Relaxed structures from a DFT study of these cases:
- Si on Zn's site with added H near the interface of amorphous HfO2 on amorphous InGaZn4O7
- Si on Zn's site near the interface of amorphous HfO2 on amorphous InGaZn4O7

They can include metastable forms and reference structures, such as a clean host or a free molecule. Learned potentials proposed many of the starting structures, and made any amorphous part.

A periodic cell (Ga11HHf40In11O157SiZn43, net moment 1 μB), relaxed in r2SCAN:
264
Lattice="11 0 0 0 11 0 0 0 26.5684" pbc="T T T"
O 4.383 8.598 0.123
O 10.937 7.097 0.547
O 2.945 6.455 0.651
In 1.469 2.501 0.85
O 6.756 8.954 0.924
O 9.705 9.476 0.873
Zn 7.324 7.095 1.117
Zn 0.133 10.777 1.055
O 6.162 5.531 1.309
Zn 5.887 1.78 1.448
Zn 2.858 8.354 1.446
O 1.865 9.961 1.401
O 1.278 4.464 1.468
O 5.16 10.966 1.512
In 7.979 10.493 1.596
O 10.85 1.559 2.02
Zn 4.416 5.997 1.973
Zn 3.314 0.044 2.144
Zn 10.145 7.906 2.176
O 7.794 1.435 2.291
O 2.617 1.84 2.478
Zn 5.522 9.133 2.523
O 5.39 3.224 2.598
O 8.894 4.122 2.663
Zn 6.917 4.35 2.691
Ga 9.29 2.357 2.764
O 8.403 7.247 2.784
O 4.218 7.789 2.865
Zn 1.454 5.165 3.215
O 3.438 5.404 3.601
O 0.094 6.502 3.636
O 7.027 9.954 3.586
Zn 0.972 1.825 3.72
In 3.72 3.2 3.751
O 10.241 9.175 3.896
O 3.977 10.56 3.999
In 9.03 5.701 4.122
Zn 5.768 0.221 4.411
O 1.694 3.517 4.431
O 9.945 1.878 4.507
Zn 8.187 8.684 4.464
O 7.082 4.864 4.614
Ga 3.595 7.031 4.603
O 2.172 8.353 4.562
Ga 0.385 7.953 4.748
Zn 10.115 10.943 4.698
O 1.262 0.297 5.11
O 5.001 2.043 5.054
Ga 2.726 10.024 5.17
Zn 6.356 3.342 5.466
O 8.245 7.187 5.675
O 5.032 7.385 5.702
Zn 1.036 4.684 5.9
O 10.036 4.964 5.878
Zn 9.553 3.061 6.1
Zn 6.505 6.139 6.064
O 8.871 10.384 6.084
O 2.377 6.087 6.222
O 5.989 10.83 6.415
O 0.066 7.923 6.555
Ga 1.164 1.356 6.657
O 7.761 2.412 6.731
Zn 4.651 1.294 6.793
Zn 5.33 8.963 6.782
Ga 7.679 0.496 6.937
O 0.448 3.01 6.932
O 5.372 4.512 6.87
O 3.278 9.485 6.892
In 9.452 6.562 7.327
Zn 10.205 9.578 7.31
Zn 3.71 5.28 7.43
O 2.822 1.126 7.458
Zn 1.974 7.645 7.511
O 0.04 0.344 7.721
O 7.657 5.519 8.019
In 6.616 3.643 8.396
O 6.277 8.328 8.413
O 5.229 2.03 8.517
Ga 2.652 10.44 8.483
Zn 0.632 3.912 8.707
O 9.335 8.409 8.695
O 7.717 0.278 8.761
O 10.774 5.674 8.789
O 3.475 6.837 8.778
O 1.37 9.105 8.752
O 2.599 4.112 8.858
Zn 3.311 2.335 9.219
Ga 0.242 0.943 9.458
Zn 4.524 8.325 9.53
Zn 5.746 0.541 9.608
In 6.712 6.456 9.626
O 4.199 10.262 9.597
O 10.704 2.623 9.844
In 7.631 9.342 9.792
O 2.026 0.702 9.912
O 5.317 4.904 10.07
In 10.824 8.906 10.162
Zn 8.241 1.38 10.432
O 7.37 3.15 10.424
In 3.273 5.476 10.393
O 10.181 10.868 10.449
Ga 10.319 5.925 10.518
H 2.737 8.214 10.655
O 8.465 6.149 10.894
O 5.928 7.926 10.923
O 4.049 2.106 11.062
O 0.652 7.213 11.144
O 6.907 10.99 11.105
Zn 5.566 3.356 11.354
O 8.918 8.853 11.467
Zn 8.416 4.292 11.65
In 3.361 10.97 11.553
Zn 10.766 2.634 11.797
O 10.447 4.584 11.766
Si 2.051 7.937 11.999
O 2.278 4.638 12.069
O 1.761 9.59 12.185
Zn 9.383 10.627 12.231
O 9.075 1.62 12.291
O 3.534 6.978 12.32
Zn 2.719 2.684 12.401
Zn 8.264 7.389 12.553
O 4.76 9.793 12.629
Ga 5.118 7.98 12.662
O 1.003 1.844 13.031
Zn 6.428 10.794 12.97
Zn 0.577 5.489 13.122
O 5.151 4.03 13.161
O 3.672 0.963 13.492
O 6.523 7.032 13.457
O 1.435 7.373 13.504
O 8.197 4.128 13.58
Zn 3.515 5.152 13.595
O 6.544 1.632 13.794
O 9.588 6.679 13.841
Zn 1.033 10.943 13.809
Ga 8.277 2.291 13.868
O 10.222 10.031 13.852
Zn 6.484 5.082 14.013
Zn 10.729 8.185 14.27
O 7.228 9.589 14.296
O 2.964 3.26 14.388
Zn 4.09 10.313 14.63
Hf 4.809 2.264 14.671
O 10.971 4.358 14.668
O 4.537 8.283 14.742
Hf 1.165 2.78 15.03
O 2.167 9.831 14.997
O 9.314 1.532 15.185
Hf 9.285 5.314 15.364
O 3.061 5.834 15.384
Hf 2.558 7.795 15.407
Hf 8.791 10.316 15.404
O 7.279 5.918 15.637
Hf 6.537 7.867 15.552
O 0.969 0.982 15.724
O 4.798 0.725 16.031
O 5.128 3.822 15.995
O 0.618 7.692 16.009
O 8.508 8.34 16.135
O 8.232 3.779 16.227
O 10.392 9.913 16.538
O 7.591 0.426 16.59
O 1.878 3.415 16.838
O 5.33 6.551 16.997
O 5.896 9.096 17.042
Hf 1.38 10.385 16.958
Hf 3.428 4.736 17.088
Hf 8.773 2.081 17.214
O 9.79 6.011 17.175
O 2.875 8.763 17.186
Hf 6.613 4.697 17.38
Hf 10.198 8.008 17.472
Hf 5.862 0.08 17.688
O 10.244 3.497 18.076
O 2.042 0.784 18.159
Hf 4.467 7.922 18.198
O 10.182 0.976 18.261
O 7.246 2.829 18.303
O 2.987 6.251 18.351
Hf 0.923 2.355 18.542
O 4.881 4.253 18.479
O 0.432 9.373 18.617
O 7.649 5.798 18.747
O 8.817 8.648 18.912
O 4.683 9.9 18.948
O 7.463 0.246 19.05
O 5.102 1.497 19.222
Hf 9.539 5.117 19.202
O 2.286 3.811 19.288
O 0.281 6.846 19.294
Hf 9.341 10.607 19.582
O 5.628 7.437 19.827
Hf 4.176 3.235 20.086
Hf 1.817 5.672 20.123
Hf 7.184 1.98 20.322
Hf 7.663 7.709 20.292
O 8.629 3.633 20.368
Hf 1.073 8.779 20.398
O 0.6 1.997 20.519
O 2.384 10.319 20.596
Hf 4.343 10.973 20.565
O 10.921 4.681 20.742
O 2.732 7.571 20.659
O 8.97 1.128 20.835
O 8.96 6.404 20.935
O 10.859 10.337 21.046
O 5.885 3.418 21.107
O 3.326 1.675 21.185
O 3.579 5.012 21.206
O 8.336 9.511 21.277
O 6.144 0.522 21.448
Hf 9.984 2.746 21.581
Hf 4.686 7.353 21.677
Hf 1.57 0.736 21.857
O 4.704 9.431 21.881
O 10.948 7.963 22.054
O 6.703 7.973 22.158
O 1.394 5.912 22.319
Hf 10.19 5.902 22.494
O 5.748 5.871 22.647
O 7.855 2.533 22.657
Hf 6.581 10.028 22.72
O 10.819 1.146 22.947
O 1.716 3.21 22.934
Hf 9.895 9.853 22.864
Hf 6.531 4.053 22.98
O 1.578 9.712 23.019
Hf 2.934 4.641 23.146
O 10.292 3.941 23.209
O 8.267 5.474 23.447
O 3.572 7.283 23.37
Hf 1.54 7.691 23.458
O 8.28 10.876 23.547
O 4.612 3.462 23.628
O 2.354 0.966 23.795
O 8.841 8.244 23.771
Hf 7.098 7.068 24.099
O 5.722 0.582 24.232
Hf 0.524 2.454 24.497
O 10.951 6.714 24.47
O 6.06 8.882 24.502
Hf 7.748 1.482 24.663
O 2.444 5.659 24.847
O 10.75 9.683 24.766
Hf 4.057 1.865 24.861
Zn 9.126 4.125 24.908
O 7.171 3.556 24.972
Hf 1.827 10.412 25.033
O 9.533 2.083 25.11
O 5.59 6.095 25.251
O 2.127 8.388 25.282
Hf 3.901 7.137 25.477
O 2.389 2.906 25.577
O 10.974 4.096 25.735
Hf 9.838 8.089 25.652
O 3.659 0.011 25.766
O 8.171 7 25.913
O 0.803 0.882 26.051
Hf 5.555 10.166 26.073
O 7.295 0.353 26.308
Zn 5.901 4.38 26.273
O 5.103 2.582 26.384
Hf 1.084 5.63 26.405

A periodic cell (Ga11HHf40In11O157SiZn43, charge +1), relaxed in r2SCAN:
264
Lattice="11 0 0 0 11 0 0 0 26.5684" pbc="T T T"
O 4.384 8.605 0.136
O 10.943 7.103 0.554
O 2.946 6.465 0.655
In 1.473 2.503 0.846
O 6.764 8.957 0.922
O 9.709 9.482 0.882
Zn 0.145 10.776 1.05
Zn 7.326 7.096 1.112
O 6.164 5.532 1.32
Zn 5.894 1.781 1.438
Zn 2.848 8.358 1.436
O 1.288 4.466 1.471
O 1.854 9.957 1.477
O 5.161 10.967 1.525
In 7.981 10.501 1.588
O 10.857 1.561 2.029
Zn 4.415 6.007 1.966
Zn 3.317 0.046 2.156
Zn 10.15 7.914 2.173
O 7.8 1.432 2.31
O 2.622 1.847 2.48
Zn 5.525 9.137 2.506
O 5.412 3.21 2.621
O 8.902 4.119 2.676
Zn 6.926 4.352 2.69
Ga 9.298 2.354 2.767
O 8.41 7.245 2.791
O 4.224 7.796 2.872
Zn 1.465 5.166 3.214
O 3.445 5.411 3.611
O 7.03 9.95 3.589
Zn 0.981 1.824 3.719
In 3.725 3.202 3.743
O 0.101 6.493 3.654
O 10.24 9.171 3.912
O 3.976 10.57 4.018
In 9.038 5.698 4.124
Zn 5.772 0.216 4.407
O 1.705 3.515 4.442
Zn 8.184 8.664 4.438
O 9.95 1.877 4.516
O 7.09 4.862 4.622
Ga 3.612 7.05 4.588
O 2.175 8.35 4.589
Zn 10.11 10.941 4.699
Ga 0.387 7.95 4.757
O 1.264 0.3 5.119
O 4.998 2.043 5.063
Ga 2.725 10.027 5.179
Zn 6.349 3.343 5.456
O 8.243 7.187 5.68
O 5.027 7.384 5.721
Zn 1.032 4.681 5.904
O 10.03 4.96 5.888
Zn 9.55 3.058 6.1
Zn 6.505 6.14 6.057
O 8.878 10.407 6.102
O 2.359 6.08 6.249
O 5.993 10.832 6.419
O 0.056 7.923 6.562
Ga 1.163 1.356 6.662
O 7.757 2.421 6.742
Zn 4.647 1.284 6.794
Zn 5.332 8.97 6.79
O 0.445 3.006 6.937
O 5.373 4.514 6.869
O 3.283 9.496 6.901
Ga 7.677 0.505 6.95
In 9.448 6.563 7.329
Zn 10.199 9.579 7.317
Zn 3.715 5.288 7.43
O 2.822 1.134 7.468
Zn 1.969 7.638 7.518
O 0.056 0.335 7.731
O 7.65 5.521 8.028
In 6.601 3.652 8.399
O 6.282 8.337 8.422
O 5.236 2.03 8.511
Ga 2.646 10.44 8.488
Zn 0.638 3.911 8.711
O 9.332 8.406 8.703
O 7.715 0.282 8.77
O 10.764 5.666 8.783
O 3.495 6.833 8.784
O 1.371 9.095 8.756
O 2.603 4.114 8.863
Zn 3.311 2.335 9.218
Ga 0.241 0.943 9.465
Zn 4.523 8.331 9.548
Zn 5.73 0.555 9.631
In 6.714 6.464 9.631
O 4.195 10.265 9.598
O 10.705 2.624 9.841
In 7.631 9.35 9.8
O 2.022 0.698 9.916
O 5.329 4.9 10.056
In 10.827 8.911 10.173
Zn 8.236 1.376 10.44
O 7.37 3.149 10.408
In 3.287 5.477 10.398
O 10.171 10.867 10.444
Ga 10.312 5.919 10.512
H 2.728 8.185 10.633
O 8.461 6.146 10.889
O 5.932 7.921 10.927
O 4.064 2.096 11.047
O 0.637 7.205 11.131
O 6.897 10.987 11.107
Zn 5.571 3.354 11.358
O 8.915 8.853 11.465
Zn 8.413 4.289 11.648
In 3.348 10.96 11.558
Zn 10.767 2.636 11.798
O 10.443 4.581 11.756
O 2.285 4.625 12.045
Si 2.046 7.919 11.987
O 1.746 9.571 12.153
Zn 9.387 10.629 12.236
O 9.07 1.621 12.283
O 3.537 6.965 12.297
Zn 2.727 2.676 12.393
Zn 8.268 7.391 12.562
O 4.755 9.784 12.614
Ga 5.115 7.972 12.678
O 1.008 1.835 13.013
Zn 6.417 10.791 12.977
O 5.146 4.032 13.147
Zn 0.539 5.502 13.131
O 3.671 0.956 13.476
O 6.531 7.024 13.452
O 1.438 7.358 13.492
O 8.187 4.122 13.567
Zn 3.499 5.142 13.593
O 6.538 1.634 13.78
O 9.607 6.667 13.827
O 10.222 10.023 13.847
Zn 1.027 10.942 13.816
Ga 8.273 2.288 13.871
Zn 6.476 5.075 14.017
Zn 10.735 8.182 14.276
O 7.235 9.585 14.283
O 2.961 3.252 14.374
Zn 4.084 10.306 14.627
Hf 4.806 2.262 14.67
O 10.96 4.343 14.656
O 4.54 8.271 14.721
Hf 1.163 2.773 15.023
O 2.166 9.814 14.979
O 9.318 1.524 15.176
Hf 9.284 5.31 15.37
O 3.059 5.822 15.381
Hf 2.559 7.784 15.409
Hf 8.794 10.308 15.406
O 7.281 5.912 15.632
Hf 6.539 7.861 15.554
O 0.977 0.968 15.703
O 4.793 0.719 16.019
O 5.125 3.819 15.985
O 0.62 7.675 16.003
O 8.512 8.33 16.128
O 8.233 3.769 16.212
O 10.401 9.901 16.53
O 7.589 0.424 16.582
O 1.87 3.408 16.826
O 5.336 6.557 16.99
O 5.894 9.099 17.032
Hf 1.388 10.38 16.955
Hf 3.418 4.731 17.094
Hf 8.772 2.077 17.212
O 9.792 6.006 17.173
O 2.884 8.767 17.174
Hf 6.613 4.694 17.378
Hf 10.207 8.002 17.478
Hf 5.861 0.081 17.684
O 2.04 0.788 18.148
O 10.239 3.494 18.075
Hf 4.472 7.923 18.197
O 10.185 0.97 18.253
O 7.248 2.832 18.299
O 2.987 6.258 18.343
Hf 0.92 2.355 18.539
O 4.881 4.254 18.472
O 0.449 9.365 18.61
O 7.649 5.795 18.74
O 8.822 8.65 18.91
O 4.687 9.902 18.945
O 7.465 0.252 19.043
O 5.104 1.5 19.218
Hf 9.537 5.116 19.202
O 2.29 3.821 19.267
O 0.276 6.841 19.287
Hf 9.339 10.61 19.581
O 5.631 7.439 19.827
Hf 4.176 3.239 20.084
Hf 1.814 5.675 20.121
Hf 7.183 1.984 20.319
Hf 7.665 7.715 20.293
O 8.626 3.636 20.372
Hf 1.077 8.786 20.401
O 0.598 2.003 20.516
O 2.386 10.325 20.593
Hf 4.345 10.977 20.561
O 10.92 4.683 20.745
O 2.731 7.572 20.658
O 8.968 1.131 20.833
O 8.957 6.405 20.934
O 10.857 10.341 21.042
O 5.885 3.422 21.105
O 3.325 1.682 21.176
O 3.573 5.008 21.206
O 8.334 9.515 21.277
O 6.145 0.526 21.448
Hf 9.982 2.749 21.582
Hf 4.687 7.359 21.677
Hf 1.57 0.744 21.851
O 4.705 9.435 21.878
O 10.946 7.963 22.055
O 6.704 7.976 22.161
O 1.394 5.915 22.321
Hf 10.189 5.904 22.491
O 7.855 2.534 22.663
O 5.742 5.875 22.656
Hf 6.579 10.031 22.72
O 10.821 1.147 22.949
O 1.712 3.212 22.931
Hf 9.895 9.857 22.863
Hf 6.529 4.056 22.978
O 1.571 9.714 23.01
Hf 2.932 4.642 23.146
O 10.29 3.942 23.214
O 8.266 5.477 23.448
O 3.572 7.296 23.37
Hf 1.539 7.692 23.459
O 4.611 3.464 23.629
O 8.278 10.876 23.552
O 2.368 0.969 23.785
O 8.841 8.247 23.775
Hf 7.098 7.07 24.101
O 5.718 0.585 24.24
Hf 0.518 2.464 24.496
O 10.954 6.716 24.477
O 6.051 8.884 24.507
Hf 7.749 1.488 24.659
O 2.448 5.67 24.849
O 10.75 9.689 24.767
Hf 4.057 1.869 24.863
Zn 9.121 4.132 24.91
O 7.166 3.559 24.974
Hf 1.825 10.421 25.012
O 9.533 2.086 25.116
O 5.592 6.104 25.263
O 2.131 8.402 25.283
Hf 3.904 7.15 25.473
O 2.383 2.913 25.571
Hf 9.842 8.091 25.65
O 10.97 4.102 25.743
O 3.651 0.016 25.777
O 8.176 7 25.916
O 0.809 0.881 26.056
Hf 5.55 10.173 26.07
O 7.281 0.374 26.318
Zn 5.896 4.387 26.269
O 5.09 2.595 26.397
Hf 1.085 5.634 26.403

A periodic cell (Ga11HHf40In11O157SiZn43, charge +3), relaxed in r2SCAN:
264
Lattice="11 0 0 0 11 0 0 0 26.5684" pbc="T T T"
O 4.412 8.623 0.127
O 10.97 7.107 0.543
O 2.976 6.481 0.663
In 1.531 2.49 0.862
O 6.826 8.978 0.871
O 9.755 9.492 0.863
Zn 7.363 7.108 1.095
Zn 0.203 10.77 1.053
O 6.212 5.537 1.298
Zn 5.924 1.803 1.43
Zn 2.873 8.372 1.394
O 1.346 4.456 1.499
In 8.035 10.53 1.541
O 5.191 10.986 1.518
O 1.882 9.952 1.565
Zn 4.449 5.969 1.918
O 10.915 1.555 2.02
Zn 3.361 0.04 2.189
Zn 10.213 7.933 2.163
O 7.835 1.451 2.278
Zn 5.606 9.182 2.444
O 2.672 1.844 2.505
O 5.452 3.239 2.623
O 8.967 4.118 2.62
Zn 6.994 4.356 2.646
Ga 9.349 2.351 2.725
O 8.469 7.236 2.766
O 4.351 7.808 2.799
Zn 1.52 5.148 3.254
O 3.497 5.443 3.623
O 7.106 9.958 3.564
Zn 1.022 1.828 3.726
O 0.162 6.485 3.653
In 3.777 3.197 3.756
O 10.307 9.145 3.908
O 4.045 10.52 4.032
In 9.134 5.673 4.074
Zn 5.832 0.194 4.397
Ga 3.739 7.143 4.428
Zn 8.252 8.632 4.354
O 9.985 1.857 4.476
O 1.773 3.501 4.482
O 7.186 4.848 4.585
O 2.252 8.323 4.573
Zn 10.16 10.921 4.665
Ga 0.459 7.928 4.761
O 5.065 2.015 5.05
O 1.31 0.27 5.102
Ga 2.771 10.013 5.182
Zn 6.413 3.328 5.387
O 8.326 7.197 5.653
O 5 7.26 5.807
O 10.074 4.919 5.867
Zn 9.554 3.025 6.041
Zn 1.073 4.594 5.985
Zn 6.68 6.109 6.036
O 8.967 10.439 6.118
O 2.266 6.032 6.402
O 6.031 10.789 6.415
O 0.114 7.939 6.569
Ga 1.221 1.283 6.662
O 7.772 2.402 6.724
Zn 4.713 1.28 6.787
O 5.455 4.492 6.813
Zn 5.359 8.944 6.836
Ga 7.708 0.489 6.918
O 0.403 2.879 6.938
O 3.309 9.451 6.904
Zn 4.048 5.742 6.997
In 9.522 6.538 7.291
Zn 10.189 9.536 7.335
O 2.893 1.084 7.445
Zn 1.954 7.604 7.565
O 0.29 0.132 7.782
O 7.694 5.521 7.987
In 6.639 3.626 8.37
O 6.388 8.351 8.436
O 5.276 1.988 8.543
Ga 2.674 10.394 8.477
O 7.772 0.251 8.736
Zn 0.459 3.76 8.71
O 10.725 5.551 8.742
O 3.689 6.872 8.7
O 9.498 8.344 8.776
O 1.613 8.94 8.982
O 2.341 3.832 9.099
Zn 3.338 2.209 9.2
Ga 0.257 0.864 9.475
Zn 5.869 0.471 9.583
In 6.775 6.479 9.589
Zn 4.608 8.345 9.62
O 4.251 10.264 9.608
O 10.449 2.461 9.81
In 7.819 9.326 9.787
O 2.045 0.681 9.909
O 5.457 4.838 9.997
In 3.432 5.276 9.974
In 0.019 8.908 10.329
Zn 8.383 1.39 10.351
O 7.39 3.094 10.396
Ga 10.291 5.859 10.45
O 10.143 10.801 10.427
O 8.476 6.087 10.896
O 0.755 7.011 11.019
O 6.03 7.9 10.959
O 4.038 2.148 11.092
O 7.054 10.938 11.106
Zn 5.615 3.307 11.36
O 9.042 8.748 11.5
In 3.401 10.954 11.518
Zn 8.392 4.235 11.632
O 10.512 4.546 11.732
O 3.371 7.721 11.702
Zn 10.681 2.582 11.761
O 2.594 5.286 11.979
Si 2.062 6.846 12.04
O 1.515 9.947 12.057
Zn 9.29 10.596 12.221
O 9.041 1.593 12.332
Zn 2.735 2.473 12.461
Zn 8.175 7.38 12.54
Ga 5.068 8.05 12.638
H 1.839 9.237 12.629
O 4.815 9.879 12.624
O 0.945 1.932 12.996
Zn 6.478 10.834 12.967
O 5.161 3.995 13.156
Zn 0.015 5.524 13.319
O 6.451 7.017 13.44
O 3.621 0.937 13.507
O 8.187 4.118 13.543
O 1.42 7.104 13.511
Zn 0.896 0.01 13.817
O 6.528 1.636 13.843
Zn 3.604 4.988 13.806
Ga 8.277 2.296 13.917
O 9.513 6.679 13.89
O 10.134 10.027 13.856
Zn 6.505 5.076 13.971
O 2.869 3.245 14.292
O 7.204 9.566 14.284
Zn 10.604 8.225 14.403
O 4.439 8.2 14.606
Zn 4.003 10.266 14.61
Hf 4.779 2.219 14.708
O 10.796 4.308 14.797
O 2.062 9.697 14.863
Hf 1.064 2.774 15.031
O 9.332 1.549 15.23
O 3.024 5.788 15.431
Hf 8.736 10.291 15.432
Hf 9.188 5.348 15.544
Hf 2.491 7.745 15.463
Hf 6.48 7.86 15.544
O 1.004 0.929 15.626
O 7.203 5.902 15.638
O 4.713 0.679 16.022
O 5.002 3.783 16.011
O 0.547 7.568 15.991
O 8.479 8.3 16.119
O 8.157 3.769 16.237
O 7.517 0.449 16.537
O 10.401 9.853 16.491
O 1.801 3.383 16.793
O 5.294 6.593 16.989
O 5.811 9.122 16.974
Hf 1.364 10.406 16.959
Hf 3.331 4.702 17.178
O 2.832 8.812 17.159
Hf 8.713 2.063 17.253
O 9.738 6.029 17.311
Hf 6.531 4.698 17.41
Hf 10.216 8.021 17.557
Hf 5.817 0.097 17.687
O 1.998 0.835 18.116
O 10.173 3.49 18.095
O 10.176 0.968 18.215
Hf 4.435 7.936 18.213
O 7.201 2.875 18.331
O 2.941 6.312 18.324
O 4.831 4.278 18.5
Hf 0.865 2.383 18.559
O 0.396 9.46 18.629
O 7.557 5.782 18.763
O 8.775 8.681 18.882
O 4.685 9.907 18.949
O 7.482 0.312 18.988
O 5.072 1.506 19.209
O 2.274 3.877 19.196
Hf 9.43 5.084 19.262
O 0.33 6.986 19.317
Hf 9.343 10.624 19.588
O 5.609 7.467 19.819
Hf 4.145 3.253 20.118
Hf 1.791 5.717 20.136
Hf 7.159 1.99 20.334
Hf 7.637 7.75 20.297
O 8.58 3.647 20.418
Hf 1.07 8.806 20.411
O 0.585 2.039 20.526
O 2.743 7.601 20.649
O 2.372 10.364 20.554
Hf 4.325 10.992 20.561
O 10.9 4.726 20.723
O 8.963 1.154 20.818
O 8.95 6.444 20.912
O 5.86 3.429 21.109
O 10.851 10.37 21.054
O 3.307 1.701 21.183
O 3.537 5.009 21.194
O 8.327 9.538 21.253
O 6.135 0.535 21.432
Hf 9.965 2.754 21.62
Hf 4.675 7.395 21.682
Hf 1.559 0.753 21.854
O 4.684 9.463 21.889
O 10.937 7.997 22.062
O 6.693 8.008 22.156
O 1.383 5.948 22.314
Hf 10.175 5.939 22.499
O 5.731 5.895 22.631
O 7.843 2.539 22.657
Hf 6.559 10.059 22.732
Hf 9.878 9.868 22.863
O 10.815 1.18 22.951
O 1.705 3.256 22.956
Hf 6.527 4.085 22.972
O 1.615 9.732 22.979
O 10.28 3.977 23.218
Hf 2.93 4.68 23.157
O 8.252 5.502 23.414
O 3.555 7.287 23.363
Hf 1.526 7.719 23.469
O 8.271 10.893 23.543
O 4.61 3.495 23.632
O 2.373 1.002 23.772
O 8.832 8.266 23.769
Hf 7.098 7.087 24.096
O 5.718 0.596 24.224
Hf 0.528 2.485 24.514
O 10.943 6.728 24.462
O 6.037 8.894 24.497
Hf 7.758 1.517 24.65
O 10.78 9.674 24.73
Hf 4.065 1.895 24.86
Zn 9.13 4.16 24.926
O 2.444 5.691 24.867
O 7.183 3.587 24.958
Hf 1.846 10.444 24.983
O 9.54 2.103 25.115
O 5.596 6.115 25.247
O 2.152 8.431 25.282
Hf 3.915 7.17 25.463
O 2.396 2.93 25.584
Hf 9.853 8.093 25.644
O 3.658 0.038 25.771
O 10.975 4.116 25.755
O 8.198 6.982 25.894
O 0.832 0.88 26.049
Hf 5.562 10.197 26.054
O 7.287 0.401 26.3
Zn 5.916 4.401 26.252
O 5.111 2.609 26.389
Hf 1.108 5.619 26.437
